Relaxed structures: P63/mmc NiSb(10-10) on Pnma NiSi(011)

5 cells of NiSb(10-10) on 3 of NiSi(011), with [0001] along [100]; the film is strained by +0.1% and −0.6% in the plane and +0.3% along its normal. The learned potential PET-MAD placed the film on the substrate, for up to three pairs of terminations. DFT then relaxed up to 6 Å on each side of the interface, with the rest of the substrate held and the rest of the film rigid, and the same atoms of each slab alone.

The interface (100 Ni, 40 Sb and 60 Si atoms), relaxed in r2SCAN+rVV10:
200
Lattice="5.109 0 0 0 19.4581 0 0 0 40.32" pbc="T T F"
Si 0.875 1.439 6.925
Si 1.681 4.678 6.917
Si 0.875 7.925 6.925
Si 1.681 11.164 6.917
Si 0.875 14.411 6.925
Si 1.681 17.65 6.917
Ni 2.554 0.145 7.649
Ni 5.108 3.39 7.648
Ni 2.554 6.631 7.649
Ni 5.108 9.876 7.648
Ni 2.554 13.117 7.649
Ni 5.108 16.362 7.648
Ni 2.486 2.756 7.894
Ni 0.07 5.998 7.888
Ni 2.486 9.242 7.894
Ni 0.07 12.484 7.888
Ni 2.486 15.728 7.894
Ni 0.07 18.97 7.888
Si 4.177 1.446 8.57
Si 3.487 4.692 8.568
Si 4.177 7.932 8.57
Si 3.487 11.178 8.568
Si 4.177 14.418 8.57
Si 3.487 17.664 8.568
Si 0.937 2.918 9.633
Si 1.618 6.159 9.632
Si 0.937 9.404 9.633
Si 1.618 12.645 9.632
Si 0.937 15.89 9.633
Si 1.618 19.131 9.632
Ni 2.607 1.607 10.366
Ni 5.057 4.851 10.366
Ni 2.607 8.094 10.366
Ni 5.057 11.337 10.366
Ni 2.607 14.58 10.366
Ni 5.057 17.823 10.366
Ni 0.027 1.036 10.693
Ni 2.529 4.28 10.696
Ni 0.027 7.522 10.693
Ni 2.529 10.766 10.696
Ni 0.027 14.008 10.693
Ni 2.529 17.252 10.696
Si 4.188 2.966 11.477
Si 3.477 6.21 11.476
Si 4.188 9.451 11.477
Si 3.477 12.696 11.476
Si 4.188 15.938 11.477
Si 3.477 19.182 11.476
Si 1.64 1.331 12.419
Si 0.914 4.574 12.419
Si 1.64 7.817 12.419
Si 0.914 11.06 12.419
Si 1.64 14.303 12.419
Si 0.914 17.546 12.419
Ni 5.068 0.033 13.195
Ni 2.595 3.276 13.195
Ni 5.068 6.519 13.195
Ni 2.595 9.762 13.195
Ni 5.068 13.005 13.195
Ni 2.595 16.248 13.195
Ni 0.041 2.69 13.545
Ni 2.513 5.933 13.545
Ni 0.041 9.176 13.545
Ni 2.513 12.419 13.545
Ni 0.041 15.662 13.545
Ni 2.513 18.905 13.545
Si 3.469 1.392 14.321
Si 4.195 4.635 14.321
Si 3.469 7.878 14.321
Si 4.195 11.121 14.321
Si 3.469 14.364 14.321
Si 4.195 17.607 14.321
Si 1.638 3.054 15.257
Si 0.914 6.28 15.297
Si 1.637 9.513 15.306
Si 0.905 12.743 15.306
Si 1.638 15.953 15.295
Si 0.931 19.213 15.252
Ni 5.078 1.723 15.984
Ni 2.586 17.897 16.036
Ni 2.587 4.962 16.084
Ni 5.073 8.198 16.113
Ni 2.591 11.447 16.1
Ni 5.062 14.68 16.095
Ni 2.502 1.163 16.318
Ni 0.049 4.39 16.403
Ni 2.504 7.628 16.422
Ni 0.047 10.873 16.429
Ni 2.502 14.094 16.418
Ni 0.03 17.317 16.388
Si 4.187 19.284 16.995
Si 3.508 3.064 17.136
Si 4.149 6.311 17.203
Si 3.493 9.569 17.202
Si 4.165 12.808 17.232
Si 3.482 15.997 17.267
Si 0.898 1.358 18.04
Si 1.667 17.558 18.102
Si 1.661 4.539 18.197
Si 0.904 7.819 18.247
Si 1.641 11.161 18.243
Si 0.924 14.463 18.228
Ni 2.616 0.062 18.589
Ni 5.057 3.211 18.895
Ni 0.04 18.872 18.946
Ni 2.589 6.452 19.021
Ni 5.062 9.788 19.022
Ni 2.603 13.134 19.039
Ni 5.022 16.379 18.992
Ni 2.551 2.587 19.122
Ni 5.084 5.846 19.189
Ni 2.567 9.191 19.208
Ni 5.096 12.539 19.257
Ni 2.521 15.872 19.372
Si 4.178 1.219 19.846
Si 3.408 18.031 20.112
Si 3.597 4.385 20.221
Si 4.077 7.77 20.242
Si 3.542 11.181 20.239
Si 4.156 14.588 20.222
Sb 1.4 1.823 21.247
Sb 1.078 17.095 21.217
Sb 1.317 5.717 21.276
Sb 1.217 9.467 21.272
Sb 1.325 13.219 21.273
Ni 4.887 19.341 21.57
Ni 2.609 15.163 22.119
Ni 5.038 11.356 22.245
Ni 2.475 19.017 22.185
Ni 5.096 3.749 22.276
Ni 2.609 3.795 22.269
Ni 2.599 7.609 22.306
Ni 5.083 7.57 22.345
Ni 5.09 15.144 22.333
Ni 2.557 11.339 22.363
Sb 3.828 1.661 23.337
Sb 3.769 17.17 23.416
Sb 3.859 5.643 23.501
Sb 3.82 9.471 23.517
Sb 3.835 13.282 23.486
Sb 1.292 3.63 24.532
Sb 1.318 15.286 24.52
Sb 1.285 19.176 24.465
Sb 1.278 7.524 24.578
Sb 1.265 11.398 24.572
Ni 0.009 1.655 25.629
Ni 5.107 17.257 25.618
Ni 2.557 1.665 25.665
Ni 0.013 5.566 25.725
Ni 2.549 5.576 25.702
Ni 0.004 9.467 25.712
Ni 2.545 9.455 25.739
Ni 0.009 13.343 25.719
Ni 2.548 13.348 25.691
Ni 2.54 17.229 25.716
Sb 3.832 3.619 26.837
Sb 3.832 7.511 26.837
Sb 3.832 11.402 26.837
Sb 3.832 15.294 26.837
Sb 3.832 19.185 26.837
Sb 1.277 1.673 27.959
Sb 1.277 5.564 27.959
Sb 1.277 9.456 27.959
Sb 1.277 13.347 27.959
Sb 1.277 17.239 27.959
Ni 0.007 3.619 29.087
Ni 2.546 3.618 29.086
Ni 0.007 7.51 29.087
Ni 2.546 7.51 29.086
Ni 0.007 11.402 29.087
Ni 2.546 11.401 29.086
Ni 0.007 15.293 29.087
Ni 2.546 15.293 29.086
Ni 0.007 19.185 29.087
Ni 2.546 19.184 29.086
Sb 3.832 1.672 30.167
Sb 3.832 5.564 30.167
Sb 3.832 9.456 30.167
Sb 3.832 13.347 30.167
Sb 3.832 17.239 30.167
Sb 1.278 3.617 31.434
Sb 1.278 7.508 31.434
Sb 1.278 11.4 31.434
Sb 1.278 15.291 31.434
Sb 1.278 19.183 31.434
Ni 2.587 1.67 32.368
Ni 5.076 1.672 32.365
Ni 2.587 5.562 32.368
Ni 5.076 5.563 32.365
Ni 2.587 9.453 32.368
Ni 5.076 9.455 32.365
Ni 2.587 13.345 32.368
Ni 5.076 13.347 32.365
Ni 2.587 17.237 32.368
Ni 5.076 17.238 32.365
Sb 3.834 3.617 33.538
Sb 3.834 7.508 33.538
Sb 3.834 11.4 33.538
Sb 3.834 15.292 33.538
Sb 3.834 19.183 33.538

The strained slab of P63/mmc NiSb(10-10) alone (40 Ni and 40 Sb atoms), relaxed in r2SCAN+rVV10:
80
Lattice="5.109 0 0 0 19.4581 0 0 0 25.6" pbc="T T F"
Sb 1.275 1.673 6.652
Sb 1.274 5.565 6.653
Sb 1.274 9.456 6.653
Sb 1.274 13.348 6.653
Sb 1.274 17.24 6.653
Ni 0.035 3.619 7.818
Ni 2.513 3.619 7.818
Ni 0.035 7.51 7.818
Ni 2.513 7.511 7.818
Ni 0.035 11.402 7.818
Ni 2.513 11.402 7.818
Ni 0.035 15.294 7.818
Ni 2.513 15.294 7.818
Ni 0.035 19.186 7.819
Ni 2.513 19.186 7.818
Sb 3.829 1.673 8.752
Sb 3.829 5.565 8.752
Sb 3.829 9.456 8.752
Sb 3.829 13.348 8.752
Sb 3.829 17.24 8.752
Sb 1.274 3.62 10.02
Sb 1.274 7.511 10.02
Sb 1.274 11.403 10.02
Sb 1.274 15.294 10.02
Sb 1.274 19.186 10.02
Ni 2.555 1.674 11.108
Ni 5.102 1.674 11.108
Ni 2.555 5.565 11.108
Ni 5.102 5.566 11.108
Ni 2.555 9.457 11.108
Ni 5.102 9.457 11.108
Ni 2.555 13.349 11.108
Ni 5.102 13.349 11.108
Ni 2.555 17.24 11.109
Ni 5.102 17.24 11.108
Sb 3.828 3.62 12.238
Sb 3.828 7.512 12.238
Sb 3.828 11.403 12.238
Sb 3.828 15.295 12.238
Sb 3.828 19.186 12.238
Sb 1.274 1.674 13.36
Sb 1.274 5.565 13.36
Sb 1.274 9.457 13.36
Sb 1.274 13.348 13.36
Sb 1.274 17.24 13.36
Ni 0.004 3.62 14.489
Ni 2.543 3.619 14.488
Ni 0.004 7.511 14.489
Ni 2.543 7.511 14.488
Ni 0.004 11.403 14.489
Ni 2.543 11.402 14.488
Ni 0.004 15.294 14.489
Ni 2.543 15.294 14.488
Ni 0.004 19.186 14.489
Ni 2.543 19.186 14.488
Sb 3.829 1.673 15.569
Sb 3.829 5.565 15.569
Sb 3.829 9.457 15.569
Sb 3.829 13.348 15.569
Sb 3.829 17.24 15.569
Sb 1.275 3.618 16.836
Sb 1.275 7.509 16.836
Sb 1.275 11.401 16.836
Sb 1.275 15.292 16.836
Sb 1.275 19.184 16.836
Ni 2.583 1.671 17.77
Ni 5.073 1.673 17.767
Ni 2.583 5.563 17.77
Ni 5.073 5.564 17.767
Ni 2.583 9.454 17.77
Ni 5.073 9.456 17.767
Ni 2.583 13.346 17.77
Ni 5.073 13.348 17.767
Ni 2.583 17.238 17.77
Ni 5.073 17.239 17.767
Sb 3.83 3.618 18.94
Sb 3.83 7.509 18.94
Sb 3.83 11.401 18.94
Sb 3.83 15.293 18.94
Sb 3.83 19.184 18.94
